Relaxed structures: amorphous SiO2/HfO2 with an oxide layer of 75% W and 25% Gd

Each slab has the added oxide between SiO2 below and HfO2 above. Learned potentials melted, quenched and relaxed it. DFT then relaxed only its middle, for up to 12 steps.

A slab (Gd2Hf24O117Si24W6), relaxed in r2SCAN:
173
Lattice="10.5 0 0 0 10.5 0 0 0 30" pbc="T T F"
O 3.696 0.195 5.051
O 1.957 2.213 5.089
O 0.95 10.071 5.138
O 6.264 9.827 5.252
O 7.103 7.134 5.425
O 8.821 9.131 5.434
Si 2.177 0.62 5.511
O 6.562 4.452 5.519
O 9.173 5.46 5.515
O 1.336 4.87 5.605
O 0.394 7.495 5.766
Si 5.102 0.3 5.908
O 3.919 3.954 5.864
Si 7.304 8.705 5.88
Si 10.387 9.056 5.922
O 5.554 1.892 6.028
Si 2.313 3.588 5.955
Si 7.601 5.665 5.962
Si 0.138 5.901 6.116
Si 5.445 3.518 6.322
O 2.238 0.575 7.12
O 4.855 10.169 7.392
O 2.057 3.175 7.503
O 6.982 8.707 7.493
O 10.259 9.547 7.465
O 7.612 5.646 7.584
O 0.058 5.784 7.73
O 5.776 3.847 7.912
Si 1.889 1.726 8.187
O 4.657 7.613 8.297
Si 5.565 8.991 8.258
O 0.335 1.472 8.584
Si 6.919 4.729 8.716
O 2.386 6.271 8.826
Si 10.296 10.442 8.793
Si 0.862 5.779 9.153
O 2.844 1.428 9.443
O 8.824 0.025 9.54
O 7.783 3.601 9.479
Si 3.612 7.096 9.503
O 5.765 9.757 9.716
O 6.587 5.901 9.755
O 0.707 9.634 9.828
O 10.478 6.88 9.938
O 0.962 4.486 10.174
O 2.98 8.402 10.233
O 4.301 6.209 10.659
O 6.921 1.541 10.768
Si 5.772 0.348 10.933
Si 7.189 3.179 10.939
Si 1.723 9.095 10.972
Si 2.87 1.268 11.062
Si 5.777 5.708 11.157
O 5.834 4.03 11.277
W 8.391 10.121 11.317
O 4.454 1.082 11.395
O 8.879 8.383 11.383
Si 10.112 7.265 11.454
O 2.091 2.526 11.615
Si 1.379 3.964 11.699
O 2.224 10.435 11.688
O 8.306 3.517 12.004
O 0.897 8.116 11.97
O 6.669 10.028 12.059
O 9.543 6.026 12.236
O 9.45 0.456 12.337
O 6.485 6.537 12.298
O 2.476 4.926 12.37
O 0.164 3.856 12.753
Si 9.202 4.544 12.899
O 4.862 5.308 13.942
O 8.254 5.057 14.121
W 3.125 5.28 14.12
O 2.573 6.955 14.105
Hf 6.672 6.849 14.324
O 8.885 2.711 14.657
O 5.194 7.91 14.716
O 2.824 3.559 14.891
O 7.98 8.221 14.924
O 2 9.773 15.003
O 6.289 2.766 15.491
O 0.261 5.502 15.547
W 7.784 3.7 15.563
O 0.672 1.834 15.653
O 9.745 9.965 15.795
O 6.637 5.506 15.923
Gd 3.467 8.267 15.925
Si 8.198 9.419 16.004
O 7.107 0.068 16.077
W 0.935 0.187 16.104
O 3.127 5.69 16.178
O 3.104 1.344 16.445
Si 2.879 2.924 16.43
W 1.237 5.744 16.949
Gd 5.442 1.092 17.065
O 1.402 7.527 17.059
O 4.29 3.448 17.216
Hf 5.119 5.35 17.184
O 1.673 3.715 17.25
O 8.313 3.68 17.296
O 4.45 9.664 17.408
O 4.673 7.143 17.608
O 8.279 8.78 17.556
O 1.142 10.242 17.883
O 0.236 5.407 18.48
O 6.235 2.34 18.909
O 6.077 4.856 18.903
Hf 4.738 8.6 19.049
O 2.829 2.292 19.208
O 9.92 2.675 19.206
O 3.044 4.863 19.182
O 6.628 7.404 19.198
Hf 7.921 3.406 19.319
O 2.825 7.561 19.262
O 9.969 7.921 19.332
Hf 1.262 3.662 19.367
W 7.971 8.808 19.369
Hf 1.325 8.897 19.441
O 6.455 9.832 19.361
Hf 4.567 3.421 19.606
O 3.393 9.888 19.932
O 8.87 10.266 20.007
O 8.276 5.162 20.358
O 0.978 10.452 20.648
Hf 9.899 1.314 20.749
Hf 6.369 6.134 20.727
Hf 2.956 6.208 20.729
Hf 9.995 6.39 20.651
Hf 2.804 1.032 20.772
O 1.085 5.104 20.827
O 4.724 4.963 21.021
O 4.743 7.519 21.045
O 8.234 2.452 21.105
O 8.163 7.706 21.101
O 4.443 2.254 21.185
O 1.157 2.439 21.151
O 1.187 7.621 21.185
O 2.895 1.202 22.808
O 6.399 1.202 22.808
O 9.898 1.202 22.809
O 2.902 6.453 22.808
O 6.404 6.452 22.805
O 9.9 6.451 22.807
O 2.903 3.73 23.009
O 6.405 3.731 23.006
O 9.903 3.73 23.007
O 2.902 8.981 23.003
O 6.401 8.98 23
O 9.902 8.98 23.003
Hf 1.151 2.618 23.294
Hf 4.655 2.62 23.293
Hf 8.152 2.618 23.295
Hf 1.152 7.869 23.29
Hf 4.651 7.869 23.288
Hf 8.152 7.868 23.288
Hf 2.903 5.204 24.395
Hf 6.405 5.207 24.393
Hf 9.902 5.204 24.395
Hf 2.901 10.456 24.393
Hf 6.401 10.453 24.392
Hf 9.9 10.454 24.393
O 1.149 1.25 24.767
O 4.649 1.251 24.765
O 8.15 1.251 24.769
O 1.152 4.058 24.822
O 4.656 4.06 24.819
O 8.153 4.061 24.819
O 1.153 6.499 24.763
O 4.655 6.5 24.762
O 8.152 6.503 24.766
O 1.151 9.309 24.815
O 4.652 9.309 24.816
O 8.149 9.31 24.812

A slab (Gd2Hf24O117Si24W6), relaxed in r2SCAN:
173
Lattice="10.5 0 0 0 10.5 0 0 0 31" pbc="T T F"
O 8.274 3.358 5.47
O 6.327 1.685 5.551
O 5.627 4.313 5.785
O 10.084 5.055 5.879
O 4.597 10.316 5.911
O 1.891 0.118 6.01
Si 6.782 3.162 6.042
O 0.167 2.249 6.184
Si 9.652 3.538 6.326
O 1.067 7.062 6.332
O 9.786 10.264 6.311
O 9.02 7.674 6.351
O 7.184 9.766 6.413
Si 5.993 0.391 6.479
O 3.303 5.57 6.626
O 3.271 8.268 6.551
Si 3.222 9.884 6.631
Si 0.534 0.724 6.713
Si 10.114 6.482 6.689
Si 8.67 9.215 6.842
Si 2.508 6.942 7.043
Si 4.653 4.762 7.051
O 6.888 3.154 7.67
O 4.352 3.371 7.887
O 9.363 3.619 7.909
O 5.704 0.952 8.003
O 5.41 5.811 8.017
O 3.261 10.345 8.183
O 0.81 0.624 8.343
O 9.987 6.098 8.281
Si 5.638 2.513 8.476
O 8.748 9.251 8.463
O 2.224 7.022 8.636
Si 9.175 4.836 8.948
O 6.569 7.898 8.961
Si 2.168 0.381 9.233
O 7.698 5.417 9.212
Si 6.348 6.304 9.217
Si 7.776 8.803 9.669
O 3.122 1.445 9.997
O 5.469 2.769 10.038
Si 2.223 6.692 10.167
O 2.59 5.111 10.319
O 9.8 4.339 10.355
O 1.556 9.936 10.426
O 7.2 10.152 10.362
O 0.697 6.885 10.622
O 5.597 6.138 10.69
O 8.668 7.933 10.755
Si 4.289 2.067 10.94
O 3.249 7.697 10.917
Si 9.978 7.358 11.547
Si 6.403 0.05 11.742
Si 2.649 4.405 11.785
O 5.311 9.339 11.754
O 5.281 1.223 11.873
O 3.372 2.978 11.873
Si 10.05 4.448 11.959
Si 1.256 9.781 12.023
Si 3.966 8.534 12.13
O 1.138 4.34 12.349
Si 5.125 6.02 12.274
O 9.568 5.992 12.387
O 0.19 8.567 12.396
O 0.479 0.607 12.564
O 3.683 5.311 12.597
O 9.339 3.186 12.703
O 2.724 9.449 12.712
O 7.626 0.467 12.752
O 4.705 7.42 13.041
O 6.278 5.267 13.075
Hf 9.348 1.296 13.382
O 9.486 9.953 14.652
O 7.559 2.876 15.147
Gd 6.713 4.92 15.054
O 9.999 2.049 15.241
O 6.297 7.195 15.383
O 4.651 0.962 15.563
O 0.022 7.051 15.624
W 10.423 8.975 15.81
O 5.015 3.738 15.871
O 1.504 9.624 15.925
W 8.701 2.481 16.455
O 9.058 4.897 16.461
W 4.327 2.274 16.606
O 2.501 2.569 16.665
Si 10.426 5.834 16.693
O 8.145 0.87 16.852
O 1.198 4.869 16.899
W 5.939 7.484 17.078
O 5.997 9.264 17.093
O 6.467 5.572 17.387
O 9.654 9.179 17.412
O 4.182 7.15 17.674
O 10.313 2.652 17.788
O 7.659 3.235 18
W 1.425 3.34 18.104
O 9.993 6.426 18.166
O 4.938 1.877 18.314
O 7.405 7.557 18.336
Hf 8.177 5.315 18.379
Gd 7.7 9.911 18.413
O 3.395 4.54 18.503
O 2.297 2.1 19.15
W 3.552 6.178 19.179
O 1.919 6.822 19.167
O 1.08 4.269 19.65
O 1.175 9.12 19.872
O 5.818 9.197 19.907
O 8.616 4.028 20
O 5.357 6.47 20.012
Hf 10.491 7.574 19.978
Hf 7.174 2.623 20.08
O 5.462 3.796 20.074
O 8.803 8.866 20.129
O 8.152 0.901 20.181
Hf 4.011 2.268 20.22
O 8.596 6.418 20.18
Hf 7.004 7.66 20.556
O 5.692 1.365 20.969
O 3.333 0.601 21.094
O 3.342 5.769 21.076
O 0.263 6.131 21.425
Hf 1.713 9.956 21.534
O 0.194 0.747 21.639
Hf 1.567 4.633 21.595
Hf 5.321 5.015 21.615
Hf 5.078 10.009 21.552
Hf 9.067 10.234 21.631
Hf 8.838 5.032 21.686
O 3.444 3.434 21.906
O 7.119 3.563 22.019
O 6.948 6.154 21.986
O 10.41 3.67 22.137
O 10.451 8.694 22.082
O 3.501 8.799 22.091
O 6.982 8.998 22.117
O 1.737 4.721 23.711
O 5.239 4.725 23.712
O 8.73 4.725 23.713
O 1.737 9.969 23.706
O 5.238 9.973 23.707
O 8.729 9.974 23.707
O 1.74 2.194 23.901
O 5.242 2.196 23.907
O 8.74 2.198 23.905
O 1.739 7.443 23.903
O 5.24 7.446 23.907
O 8.738 7.446 23.905
Hf 3.49 3.31 24.193
Hf 6.99 3.314 24.196
Hf 10.49 3.309 24.193
Hf 3.491 8.559 24.19
Hf 6.989 8.563 24.193
Hf 10.49 8.558 24.189
Hf 1.74 0.722 25.289
Hf 5.241 0.723 25.293
Hf 8.739 0.724 25.291
Hf 1.74 5.973 25.293
Hf 5.241 5.974 25.297
Hf 8.738 5.975 25.296
O 3.489 1.869 25.719
O 6.991 1.871 25.719
O 10.491 1.869 25.718
O 3.49 4.678 25.666
O 6.987 4.681 25.674
O 10.488 4.679 25.664
O 3.489 7.121 25.72
O 6.991 7.122 25.721
O 10.49 7.121 25.719
O 3.489 9.928 25.661
O 6.988 9.93 25.669
O 10.487 9.928 25.659

A slab (Gd2Hf24O117Si24W6), relaxed in r2SCAN:
173
Lattice="10.5 0 0 0 10.5 0 0 0 31" pbc="T T F"
O 10.432 10.447 5.407
O 2.629 0.649 5.508
O 0.204 5.222 5.505
O 7.85 9.579 5.531
O 2.8 4.302 5.625
O 0.784 2.546 5.686
O 5.471 4.987 5.737
O 8.093 5.905 5.696
O 6.049 7.687 5.89
O 9.876 7.841 5.859
O 5.212 10.276 5.904
Si 1.084 0.961 5.989
Si 1.238 4.073 6.086
Si 9.383 9.387 6.1
O 4.524 2.376 6.221
Si 6.55 6.152 6.203
Si 9.622 6.257 6.206
Si 4.257 4.004 6.32
Si 6.425 9.243 6.288
Si 4.026 0.804 6.377
O 1.032 0.646 7.576
O 1.184 4.244 7.698
O 9.28 9.691 7.706
O 6.723 6.075 7.798
O 9.85 6.064 7.824
O 3.598 0.367 7.91
O 4.113 4.438 7.878
O 6.734 9.429 7.89
Si 2.177 0.593 8.699
O 7.815 1.216 8.744
Si 0.467 5.274 8.718
Si 8.024 10.09 8.654
O 7.832 4.011 8.95
O 5.628 2.714 9.024
Si 7.082 5.446 9.239
Si 4.685 4.016 9.323
O 1.578 6.332 9.306
Si 7.232 2.563 9.436
O 2.187 1.971 9.496
O 1.74 9.945 9.76
O 5.645 5.149 9.935
O 10.449 4.457 10.02
O 8.06 9.388 10.065
O 7.791 6.356 10.388
O 3.569 3.823 10.47
Si 1.948 6.739 10.837
Si 2.697 2.542 10.911
O 7.679 2.462 10.99
O 3.492 7.102 11.099
Si 1.054 9.579 11.174
O 1.026 7.99 11.283
O 10.044 10.092 11.535
Si 0.508 4.329 11.55
Si 8.496 9.569 11.593
O 3.598 1.492 11.711
O 1.37 2.959 11.761
O 1.54 5.537 11.823
Si 7.392 6.861 11.903
O 5.882 7.408 12.004
O 7.596 0.194 12.308
Si 4.358 7.808 12.276
O 8.35 8.124 12.26
O 4.023 9.369 12.291
O 1.798 10.328 12.403
Si 7.902 1.81 12.46
O 9.811 4.434 12.581
Si 3.43 0.322 12.86
O 7.644 5.723 13.04
O 9.269 1.877 13.259
O 6.694 2.55 13.306
O 4.998 0.586 13.588
Si 9.069 5.287 13.728
O 3.931 7.264 13.781
Gd 0.379 0.656 14.017
O 9.855 6.666 14.055
O 2.683 0.984 14.232
W 5.568 1.916 14.654
O 9.932 9.226 14.691
O 4.417 3.201 14.942
O 9.022 4.421 15.095
O 1.677 7.88 15.371
O 3.208 5.411 15.64
W 3.348 7.215 15.55
W 10.18 7.718 15.637
O 7.161 1.805 15.688
O 1.183 3.207 15.65
O 4.681 0.967 16.146
O 8.235 7.159 16.116
O 1.026 0.585 16.202
Hf 2.695 1.687 16.198
O 4.348 8.611 16.227
O 0.181 5.942 16.341
O 5.66 5.911 16.342
W 10.405 4.102 16.546
O 9.238 2.77 17.042
W 7.914 1.29 17.314
W 7.134 6.339 17.289
O 10.262 8.418 17.304
O 6.75 10.36 17.436
O 9.323 0.253 17.46
Hf 3.978 4.828 17.539
O 3.249 6.783 17.554
O 3.311 2.975 17.67
Hf 4.778 10.094 17.688
O 2.854 0.313 17.879
O 8.221 5.075 18.049
Hf 0.76 10.244 18.074
O 0.721 4.29 18.184
O 6.931 7.616 18.516
O 7.286 2.141 18.744
O 5.607 5.087 18.728
O 0.985 1.552 18.998
O 1.638 8.595 19.032
O 4.608 8.73 19.194
O 4.917 0.881 19.291
O 3.093 5.092 19.442
Hf 3.138 7.346 19.447
Hf 2.974 1.53 19.776
O 10.048 10.149 19.879
O 9.983 6.032 20.008
Hf 8.36 4.847 20.091
Hf 1.062 4.744 20.18
O 9.809 3.533 20.341
Gd 0.001 8.11 20.422
Hf 6.128 8.143 20.443
Hf 6.342 1.686 20.567
Hf 10.229 1.501 20.653
O 4.41 2.825 20.75
O 6.813 3.748 20.728
Hf 4.993 4.735 20.684
O 4.657 6.785 20.746
O 2.294 0.072 20.937
O 1.839 2.99 20.938
O 1.807 6.685 20.888
O 6.669 10.049 20.905
O 7.575 6.661 21.001
O 8.322 1.457 21.113
O 0.564 1.296 22.544
O 0.774 4.937 22.517
O 5.861 5.196 22.537
O 6.002 8.316 22.478
O 0.686 8.418 22.584
O 3.223 8.459 22.636
O 6.035 1.493 22.693
O 3.3 4.997 22.695
O 3.24 1.341 22.781
Hf 2.4 3.204 22.923
Hf 2.193 6.659 22.942
Hf 7.226 10.153 22.929
O 8.495 4.697 22.985
Hf 2.111 10.155 23.006
Hf 7.436 6.524 23.112
O 8.471 8.549 23.156
O 8.546 1.065 23.581
Hf 7.347 3.002 24.071
Hf 4.71 8.432 24.05
Hf 10.074 4.883 24.169
Hf 4.829 5.133 24.204
Hf 10.132 8.224 24.207
Hf 4.762 1.245 24.303
Hf 10.307 1.545 24.302
O 1.07 3.208 24.449
O 3.986 3.209 24.373
O 0.88 6.635 24.511
O 3.566 6.75 24.54
O 6.058 6.961 24.486
O 6.005 9.968 24.499
O 8.94 6.575 24.63
O 3.455 10.092 24.612
O 0.478 10.12 24.655
O 9.157 3.155 25.011
O 6.518 4.488 24.991
O 6.287 1.936 25.311

A slab (Gd2Hf24O117Si24W6), relaxed in r2SCAN:
173
Lattice="10.5 0 0 0 10.5 0 0 0 30" pbc="T T F"
O 8.019 7.15 5.042
O 6.321 9.27 5.148
O 5.318 6.712 5.294
O 4.869 4.063 5.435
O 8.17 0.663 5.497
Si 6.573 7.713 5.62
O 5.598 1.404 5.669
O 0.346 6.641 5.689
O 3.066 2.214 5.847
Si 6.651 0.181 5.934
O 2.818 5.676 5.941
Si 4.449 5.534 6.035
O 0.367 1.914 6.086
Si 9.285 6.987 6.081
Si 4.62 2.615 6.167
O 8.524 3.012 6.267
Si 9.27 1.555 6.363
O 1.88 10.378 6.413
Si 1.857 1.486 6.644
Si 1.638 6.504 6.691
O 9.398 8.479 6.733
O 8.886 5.684 6.963
O 2.342 7.92 7.011
O 6.735 7.722 7.24
Si 8.494 4.187 7.379
O 6.513 10.289 7.532
O 4.791 5.529 7.63
Si 1.972 9.331 7.646
O 9.37 0.597 7.686
O 4.869 2.918 7.769
Si 9.541 9.507 7.989
O 7.057 4.287 8.08
O 2.27 1.735 8.232
O 1.124 5.967 8.158
Si 6.81 8.898 8.35
O 9.59 3.572 8.407
Si 5.484 4.293 8.424
O 0.569 9.319 8.482
O 3.149 9.835 8.638
O 8.327 9.053 8.974
Si 2.963 0.797 9.374
O 5.8 8.47 9.533
Si 1.409 5.763 9.726
O 4.397 1.296 9.977
Si 9.754 3.824 10.021
O 5.172 4.286 9.992
O 2.59 4.688 10.06
O 10.488 5.254 10.325
O 1.97 7.141 10.321
O 1.919 0.747 10.593
O 0.221 2.701 10.614
O 8.299 3.801 10.721
Si 3.92 4.613 10.972
Si 5.44 8.686 11.105
Si 5.237 1.112 11.367
O 3.838 8.645 11.413
O 5.984 10.191 11.389
Si 0.81 1.496 11.499
O 6.396 2.233 11.7
Si 2.422 7.888 11.695
O 4.329 5.927 11.806
O 1.188 9.014 11.785
O 10.089 0.609 12.044
Si 7.385 3.55 12.037
O 6.193 7.593 12.038
O 3.714 3.493 12.097
O 8.421 9.232 12.053
O 6.627 4.914 12.421
O 4.148 1.031 12.568
Si 5.682 6.2 12.707
W 10.041 8.992 12.679
O 1.637 2.047 12.805
Si 3.215 2.262 12.992
O 2.258 7.028 13.033
O 8.298 3.026 13.254
O 10.034 7.345 13.329
Gd 8.287 0.877 13.476
O 6.177 0.062 14.149
O 5.511 6.356 14.308
O 9.931 9.854 14.29
O 3.55 2.507 14.56
O 9.948 4.972 14.773
Gd 1.14 6.583 14.764
O 10.012 1.821 14.982
W 9.485 3.456 15.602
O 2.055 4.609 15.595
O 3.175 7.284 15.691
O 7.993 0.368 15.92
W 6.167 10.486 15.912
O 1.138 8.762 16.013
O 7.747 3.239 16.055
W 3.353 3.536 16.087
Hf 5.049 6.679 16.224
O 6.105 8.594 16.234
O 5.53 1.635 16.331
Hf 10.114 10.229 16.355
O 4.682 4.688 16.584
O 3.774 9.959 16.662
W 2.722 8.603 17.072
O 10.291 3.553 17.182
O 9.218 8.767 17.341
O 2.716 2.576 17.374
O 0.482 0.827 17.65
Hf 7.088 2.239 17.753
O 6.567 0.004 18.022
O 6.213 6.705 17.951
O 3.901 7.46 17.989
Hf 7.252 8.463 18.201
O 1.137 6.354 18.338
O 7.319 4.205 18.355
O 1.688 8.825 18.582
O 8.713 1.612 18.696
O 8.696 6.477 18.843
Hf 0.3 2.466 18.917
O 5.548 2.263 18.986
Hf 10.252 7.748 19.049
O 1.68 3.644 19.622
O 5.781 8.786 19.648
Hf 5.067 6.924 19.71
O 8.391 8.909 19.715
W 8.06 4.948 19.816
O 4.067 5.037 19.75
O 9.599 4.066 19.866
Hf 1.905 5.526 19.948
O 3.493 10.016 19.945
Hf 5.295 0.317 19.955
Hf 8.924 0.226 20.271
O 0.131 9.399 20.32
Hf 5.023 3.458 20.513
O 6.857 6.404 20.623
O 0.01 1.471 20.656
O 0.378 6.761 20.712
O 3.247 7.241 20.679
Hf 2.044 9.085 20.687
O 7.072 0.951 20.76
O 3.951 1.804 20.785
O 6.973 3.802 20.838
O 1.817 0.081 22.326
O 5.327 0.082 22.327
O 8.821 0.083 22.326
O 1.822 5.33 22.331
O 5.317 5.331 22.334
O 8.826 5.334 22.333
O 1.825 2.609 22.514
O 5.32 2.61 22.519
O 8.823 2.609 22.519
O 1.823 7.855 22.524
O 5.322 7.857 22.521
O 8.82 7.858 22.522
Hf 0.073 1.49 22.806
Hf 3.572 1.492 22.805
Hf 7.071 1.492 22.807
Hf 0.071 6.739 22.816
Hf 3.571 6.738 22.816
Hf 7.07 6.742 22.813
Hf 1.824 4.074 23.912
Hf 5.321 4.074 23.914
Hf 8.825 4.074 23.912
Hf 1.822 9.325 23.91
Hf 5.323 9.326 23.91
Hf 8.821 9.329 23.911
O 0.071 0.119 24.281
O 3.569 0.116 24.273
O 7.074 0.121 24.282
O 0.075 2.925 24.333
O 3.571 2.922 24.339
O 7.071 2.928 24.335
O 0.076 5.367 24.29
O 3.567 5.365 24.29
O 7.072 5.368 24.284
O 0.07 8.177 24.339
O 3.574 8.175 24.342
O 7.07 8.178 24.339

A slab (Gd2Hf24O117Si24W6), relaxed in r2SCAN:
173
Lattice="10.5 0 0 0 10.5 0 0 0 31" pbc="T T F"
O 5.676 0.878 5.427
O 5.989 3.707 5.56
O 4.788 8.552 5.643
O 7.83 5.786 5.835
O 5.156 6.067 6.19
Si 5.198 10.013 6.247
Si 5.959 2.256 6.31
Si 6.423 5.077 6.336
O -0.001 6.681 6.282
O 2.629 6.923 6.322
Si 4.192 7.309 6.549
O 2.158 2.069 6.704
O 1.403 4.589 6.699
Si 8.938 6.659 6.69
O 8.448 8.192 6.683
O 8.978 0.225 6.918
O 7.445 2.252 6.933
O 3.774 10.405 6.916
Si 1.363 6.176 7.022
O 10.113 2.678 7.225
O 6.44 9.789 7.268
O 4.737 2.256 7.41
Si 1.163 3.161 7.386
Si 3.377 1.341 7.5
Si 8.837 1.728 7.53
Si 8.029 9.513 7.476
O 6.666 4.734 7.93
O 4.245 7.67 8.147
O 8.926 6.031 8.2
O 1.363 6.406 8.65
O 6.693 7.176 8.771
O 1.645 3.34 8.941
Si 7.486 5.762 8.884
O 2.813 1.052 8.997
O 8.643 1.626 9.138
O 8.263 9.516 9.086
Si 5.213 7.354 9.387
Si 8.43 0.308 10.038
Si 2.114 2.2 9.972
Si 0.837 6.46 10.21
O 7.838 5.111 10.28
O 4.976 5.954 10.337
O 9.927 7.327 10.37
O 5.245 8.538 10.505
O 0.35 4.934 10.55
O 0.699 2.198 10.843
O 9.722 10.446 10.934
O 7.186 0.615 11.016
O 3.205 2.653 11.081
O 1.818 7.088 11.335
Si 0.233 3.645 11.503
O 7.615 8.077 11.542
Si 9.103 7.488 11.74
Si 8.099 4.802 11.839
Si 5.175 5.512 11.942
Si 6.048 8.306 11.912
O 9.162 3.56 11.997
O 6.552 4.704 12.336
Si 2.913 3.342 12.542
O 8.895 6.074 12.511
Si 9.849 10.186 12.508
Si 6.991 0.484 12.624
O 3.969 4.598 12.583
O 5.348 7.009 12.642
O 1.373 3.885 12.661
O 9.997 8.528 12.694
O 6.025 9.625 12.836
O 0.754 0.308 12.967
O 8.5 0.176 13.231
O 6.173 1.572 13.396
Gd 1.888 8.049 13.363
O 2.907 2.097 13.645
O 2.967 10.043 13.913
Si 1.913 0.787 14.022
O 3.141 6.954 14.759
Gd 4.94 0.558 14.86
O 0.72 8.749 15.202
O 5.24 8.777 15.294
O 1.195 0.937 15.43
O 6.99 0.177 15.846
W 4.439 7.364 15.937
O 5.217 2.46 16.066
O 5.608 6.028 16.269
O 0.895 6.315 16.518
W 0.724 9.836 16.604
O 9.501 0.21 16.778
O 2.379 10.024 17.245
W 7.793 10.39 17.378
O 3.828 7.877 17.549
O 4.858 0.266 17.576
O 3.268 5.305 17.558
W 5.2 2.058 17.833
O 7.277 8.75 17.839
W 1.466 5.526 17.927
O 0.158 8.768 17.945
O 0.213 4.197 18.058
O 3.63 2.784 18.233
O 6.409 3.618 18.228
Hf 5.208 5.242 18.203
O 7.281 1.26 18.49
O 0.23 1.797 18.625
Hf 3.588 9.531 18.879
O 1.22 6.685 19.316
O 5.825 6.659 19.361
O 3.294 0.71 19.816
W 0.115 3.086 19.768
O 8.91 4.234 19.819
O 8.815 7.065 19.842
O 8.751 9.616 19.801
O 1.833 4.254 19.852
O 1.854 9.19 19.948
O 5.37 9.409 19.879
O 5.363 2.017 19.957
O 4.699 4.48 19.963
Hf 10.474 8.333 20.033
Hf 7.079 8.173 20.08
Hf 7.3 2.902 20.267
Hf 3.403 2.856 20.442
O 9.178 2.005 20.644
O 1.355 2.093 20.905
O 3.465 6.767 21.287
Hf 2.03 0.179 21.419
Hf 5.185 0.36 21.407
Hf 1.791 5.697 21.431
Hf 8.847 5.67 21.356
Hf 5.149 5.787 21.418
Hf 8.66 0.243 21.463
O 7.001 1.423 21.617
O 6.984 6.789 21.593
O 0.124 6.932 21.59
O 7.059 4.235 21.729
O 0.046 9.761 21.735
O 0.027 4.339 21.793
O 7.08 9.421 21.824
O 3.621 9.55 21.949
O 3.668 1.615 22.003
O 3.42 4.287 21.959
O 1.801 0.172 23.508
O 5.301 0.175 23.509
O 8.794 0.176 23.51
O 1.802 5.421 23.508
O 5.3 5.425 23.507
O 8.793 5.425 23.508
O 1.806 2.896 23.7
O 5.306 2.898 23.705
O 8.805 2.9 23.705
O 1.806 8.146 23.701
O 5.307 8.149 23.706
O 8.804 8.15 23.705
Hf 0.056 4.012 23.992
Hf 3.555 4.013 23.992
Hf 7.054 4.015 23.995
Hf 0.056 9.262 23.992
Hf 3.557 9.263 23.993
Hf 7.054 9.266 23.997
Hf 1.806 1.426 25.092
Hf 5.306 1.428 25.095
Hf 8.805 1.429 25.094
Hf 1.806 6.675 25.09
Hf 5.306 6.676 25.094
Hf 8.805 6.679 25.093
O 0.052 0.133 25.462
O 3.556 0.133 25.465
O 7.051 0.136 25.469
O 0.058 2.574 25.518
O 3.553 2.575 25.519
O 7.057 2.578 25.52
O 0.052 5.383 25.46
O 3.555 5.382 25.463
O 7.05 5.385 25.467
O 0.058 7.824 25.518
O 3.555 7.824 25.519
O 7.057 7.827 25.521
